Relaxed point defects in Ta3Ga2Si4 (Fddd)

Each is one defect in a periodic cell, named by the atoms that it adds and removes. Nearby atoms may have rearranged, and its site needn't be the most stable one. Unless it was free, the lattice is the bulk crystal's, which may come from another functional.

One Ta vacancy (Ga20Si40Ta29), relaxed in r2SCAN:
89
Lattice="8.3894 7.3606 4.36 8.3894 -7.3606 4.36 -20.9734 0 -21.7999" pbc="T T T"
Si -17.522 1.233 -19.608
Si -13.974 -4.938 -17.507
Ga -13.916 -0.09 -17.42
Si -13.924 4.911 -17.436
Si -9.167 -1.252 -15.285
Ta -10.538 1.17 -15.289
Ga -11.843 3.682 -15.258
Ga -9.165 3.665 -15.268
Ta -10.493 6.153 -15.261
Ta -10.444 -3.696 -15.218
Si -11.895 -1.305 -15.244
Si -13.367 1.226 -15.238
Si -9.713 -4.924 -13.079
Si -7.045 -4.944 -13.056
Ta -8.39 -2.478 -13.086
Ga -9.745 -0.005 -13.098
Ga -7.057 0 -13.078
Ta -8.412 2.478 -13.083
Si -9.7 4.919 -13.074
Si -7.071 4.917 -13.092
Ga -4.83 3.839 -11.129
Ta -6.296 -3.674 -10.901
Si -7.623 -1.241 -10.888
Si -4.952 -1.248 -10.916
Si -9.167 1.243 -10.904
Si -3.427 1.245 -10.909
Ta -6.243 1.25 -10.936
Ga -7.59 3.68 -10.914
Ta -6.344 6.176 -10.86
Ga -5.54 0.019 -8.755
Ta -4.206 2.518 -8.771
Si -5.548 -4.908 -8.716
Si -2.874 -4.925 -8.71
Ta -4.218 -2.474 -8.706
Ta -8.387 0.009 -8.734
Ga -2.842 0.007 -8.724
Ta -0.004 -0.001 -8.72
Si -5.501 4.904 -8.737
Si -2.872 4.934 -8.72
Si -0.772 -1.236 -6.551
Si -4.939 1.25 -6.555
Ga -3.439 3.679 -6.553
Ta -2.097 -3.678 -6.54
Si -3.423 -1.236 -6.529
Ta -2.097 1.198 -6.54
Si 0.744 1.25 -6.525
Ga -0.755 3.679 -6.527
Ta -2.097 6.167 -6.54
Si -1.321 -4.925 -4.37
Si 1.354 -4.908 -4.364
Ta 0.024 -2.474 -4.374
Ta -4.191 -0.001 -4.36
Ga -1.353 0.007 -4.356
Si -1.322 4.934 -4.36
Ga 1.345 0.019 -4.325
Ta 4.192 0.009 -4.346
Ta 0.012 2.518 -4.309
Si 1.307 4.904 -4.343
Ta 2.101 -3.674 -2.179
Si 0.757 -1.248 -2.164
Si 3.428 -1.241 -2.192
Si -0.767 1.245 -2.171
Si 4.972 1.243 -2.176
Ga 3.396 3.68 -2.166
Ta 2.149 6.176 -2.22
Ta 2.048 1.25 -2.144
Ga 0.636 3.839 -1.951
Si 2.85 -4.944 -0.024
Si 5.518 -4.924 -0.001
Ta 4.195 -2.478 0.006
Ga 2.862 0 -0.001
Ga 5.551 -0.005 0.018
Ta 4.217 2.478 0.003
Si 2.877 4.917 0.012
Si 5.505 4.919 -0.006
Ta 6.249 -3.696 2.138
Si 4.973 -1.252 2.205
Si 7.7 -1.305 2.164
Ta 6.343 1.17 2.209
Si 9.172 1.226 2.158
Ga 4.97 3.665 2.188
Ga 7.648 3.682 2.178
Ta 6.298 6.153 2.181
Ga 9.721 -0.09 4.34
Ta 8.389 -7.359 4.36
Si 9.779 -4.938 4.427
Ta 8.389 2.45 4.36
Si 9.73 4.911 4.356
Si 13.327 1.233 6.528

One Ga vacancy (Ga19Si40Ta30), relaxed in r2SCAN:
89
Lattice="8.3894 7.3606 4.36 8.3894 -7.3606 4.36 -20.9734 0 -21.7999" pbc="T T T"
Si -17.554 1.206 -19.65
Si -13.906 -4.914 -17.451
Ga -13.931 0.005 -17.446
Si -13.901 4.917 -17.426
Ta -10.485 -3.669 -15.26
Si -11.818 -1.242 -15.252
Si -9.146 -1.239 -15.267
Ta -10.489 1.201 -15.258
Ga -11.824 3.715 -15.279
Ga -9.143 3.671 -15.252
Ta -10.429 6.201 -15.334
Si -13.343 1.251 -15.25
Ta -8.381 -7.353 -13.07
Si -9.71 -4.94 -13.114
Si -7.044 -4.922 -13.072
Ta -8.38 -2.479 -13.079
Ta -12.575 -0.002 -13.091
Ga -9.733 -0.004 -13.072
Ga -7.035 0 -13.078
Ta -4.207 -0.002 -13.082
Ta -8.396 2.48 -13.074
Si -9.734 4.941 -13.096
Si -7.056 4.93 -13.089
Ta -6.289 -3.682 -10.895
Si -7.624 -1.243 -10.888
Si -4.949 -1.24 -10.911
Si -9.159 1.235 -10.886
Ta -6.288 1.203 -10.904
Si -3.407 1.227 -10.928
Ga -7.635 3.689 -10.901
Ga -4.945 3.685 -10.898
Ta -6.287 6.164 -10.894
Si -5.538 -4.935 -8.702
Si -2.869 -4.916 -8.71
Ta -4.203 -2.484 -8.722
Ga -5.542 -0.004 -8.724
Ga -2.834 -0.02 -8.745
Ta -4.186 2.468 -8.732
Si -5.517 4.937 -8.691
Si -2.85 4.924 -8.723
Ga -3.454 3.681 -6.552
Ta -2.097 -3.678 -6.543
Si -3.427 -1.237 -6.539
Si -0.76 -1.241 -6.549
Si -4.956 1.234 -6.536
Ta -2.093 1.199 -6.546
Si 0.771 1.242 -6.54
Ga -0.759 3.68 -6.543
Ta -2.111 6.167 -6.522
Si -1.348 -4.933 -4.378
Si 1.333 -4.921 -4.355
Ta 0.003 -2.474 -4.354
Ta -4.191 0 -4.362
Ga -1.335 0.002 -4.36
Ta -0.009 2.485 -4.358
Si 1.322 4.91 -4.364
Ga 1.364 0.018 -4.334
Si -1.349 4.932 -4.346
Ta 2.096 -3.694 -2.181
Si 0.789 -1.232 -2.155
Si 3.419 -1.209 -2.155
Si -0.754 1.239 -2.168
Si 4.929 1.222 -2.172
Ga 0.753 3.644 -2.157
Ga 3.441 3.689 -2.185
Ta 2.092 6.154 -2.184
Ta 2.156 1.156 -2.102
Si 2.855 -4.925 -0.01
Si 5.526 -4.919 0.006
Ta 4.185 -2.507 0.004
Si 1.398 -2.36 -0.047
Ga 5.309 0 0.001
Ta 8.371 -0.003 0.001
Si 1.399 2.358 0.049
Ta 4.186 2.507 -0.006
Si 2.852 4.925 0.007
Si 5.528 4.92 -0.009
Ta 6.287 -3.678 2.179
Si 4.927 -1.22 2.17
Si 7.618 -1.241 2.17
Ta 6.279 1.192 2.162
Si 9.148 1.236 2.165
Ga 4.944 3.672 2.184
Ga 7.641 3.677 2.179
Ta 6.296 6.156 2.185
Ta 8.396 -2.479 4.357
Ga 9.732 0.001 4.359
Ta 8.405 2.486 4.36
Si 13.353 1.238 6.534

One Si vacancy (Ga20Si39Ta30), relaxed in r2SCAN:
89
Lattice="8.3894 7.3606 4.36 8.3894 -7.3606 4.36 -20.9734 0 -21.7999" pbc="T T T"
Si -17.547 1.232 -19.6
Si -13.927 -4.924 -17.446
Ta -12.638 -2.512 -17.445
Ta -16.768 -0.008 -17.438
Ga -13.711 0.005 -17.447
Si -13.928 4.919 -17.434
Si -11.806 -1.232 -15.295
Si -9.171 -1.232 -15.282
Si -13.329 1.222 -15.269
Ta -10.557 1.153 -15.35
Ga -9.15 3.642 -15.282
Ga -11.84 3.685 -15.258
Ta -10.494 6.149 -15.255
Ta -10.502 -3.717 -15.214
Si -9.729 -4.932 -13.071
Si -7.049 -4.932 -13.069
Ta -8.402 -2.479 -13.083
Ga -9.759 0.016 -13.115
Ga -7.061 -0.003 -13.082
Ta -4.204 -0.002 -13.079
Ta -8.386 2.483 -13.08
Si -9.726 4.908 -13.074
Si -7.057 4.93 -13.096
Ta -6.3 -3.682 -10.901
Si -7.638 -1.243 -10.892
Si -4.968 -1.241 -10.908
Si -9.167 1.24 -10.901
Ta -6.307 1.198 -10.898
Si -3.441 1.233 -10.907
Ga -7.641 3.68 -10.897
Ga -4.946 3.675 -10.883
Ta -6.285 6.166 -10.923
Si -5.525 -4.915 -8.728
Si -2.858 -4.941 -8.743
Ta -4.192 -2.484 -8.72
Ga -5.555 -0.018 -8.712
Ga -2.854 -0.007 -8.712
Ta -4.207 2.467 -8.708
Si -5.547 4.924 -8.717
Si -2.878 4.936 -8.744
Si -0.774 -1.245 -6.552
Si 0.763 1.235 -6.555
Ta -2.106 6.161 -6.552
Ta -2.108 -3.685 -6.548
Si -3.469 -1.242 -6.518
Si -4.99 1.227 -6.517
Ta -2.11 1.199 -6.53
Ga -3.45 3.683 -6.542
Ga -0.76 3.684 -6.535
Ta -0.014 -7.352 -4.374
Si -1.351 -4.922 -4.372
Ta -0.015 -2.479 -4.361
Ta -4.166 0.031 -4.356
Ga -1.351 0.002 -4.36
Ga 1.342 -0.005 -4.368
Ta 4.18 -0.006 -4.356
Ta 0.002 2.48 -4.363
Si -1.346 4.927 -4.353
Si 1.316 -4.935 -4.331
Si 1.34 4.934 -4.35
Ta 2.088 -3.667 -2.182
Si 0.748 -1.238 -2.173
Si 3.424 -1.242 -2.189
Si -0.77 1.241 -2.171
Ta 2.093 1.201 -2.18
Si 4.947 1.244 -2.2
Ga 0.749 3.681 -2.179
Ga 3.435 3.71 -2.16
Ta 2.014 6.228 -2.149
Si 2.798 -4.998 -0.055
Si 5.513 -4.912 0.016
Ta 4.179 -2.482 0.002
Ga 2.841 -0.002 0.003
Ga 5.535 -0.004 0.001
Ta 4.192 2.452 -0.006
Si 5.508 4.916 -0.015
Ta 6.29 -3.677 2.184
Si 4.952 -1.242 2.188
Si 7.64 -1.22 2.181
Ta 6.292 1.192 2.19
Si 9.155 1.224 2.193
Ga 4.912 3.686 2.165
Ga 7.625 3.673 2.174
Ta 6.287 6.158 2.171
Si 9.724 4.924 4.35
Si 9.74 -4.904 4.381
Ga 11.135 -2.344 4.401
Ta 8.394 2.504 4.361
Si 13.331 1.24 6.535
